Relaxed crystal structures

Lu3InO6 (Ia-3), relaxed in r2SCAN:
{"group": "Ia-3", "cell": {"a": 10.317}, "sites": [["In", "8b", 0.25, 0.25, 0.25], ["Lu", "24d", 0.4662, 0, 0.25], ["O", "48e", 0.3909, 0.1536, 0.3795]]}

Lu3InO6 (R-3), relaxed in r2SCAN:
{"group": "R-3", "cell": {"a": 9.34, "c": 10.909}, "sites": [["Lu", "18f", 0.0404, 0.266, 0.2074], ["In", "3a", 0, 0, 0], ["In", "3b", 0, 0, 0.5], ["O", "18f", 0.0248, 0.2157, 0.4021], ["O", "18f", 0.0281, 0.1875, 0.8721]]}

Sc3InO6 (Pcca), relaxed in r2SCAN:
{"group": "Pcca", "cell": {"a": 9.927, "b": 9.916, "c": 9.927}, "sites": [["In", "4d", 0.25, 0, 0.4666], ["In", "4c", 0, 0.9653, 0.25], ["Sc", "4e", 0.25, 0.5, 0.0364], ["Sc", "4c", 0, 0.4645, 0.25], ["Sc", "8f", 0.2496, 0.2541, 0.2502], ["Sc", "8f", 0.4644, 0.2546, 0.0003], ["O", "8f", 0.3905, 0.3831, 0.1548], ["O", "8f", 0.3827, 0.1614, 0.3921], ["O", "8f", 0.1532, 0.3941, 0.3819], ["O", "8f", 0.8921, 0.8764, 0.6533], ["O", "8f", 0.8812, 0.6529, 0.8902], ["O", "8f", 0.6581, 0.8843, 0.8805]]}
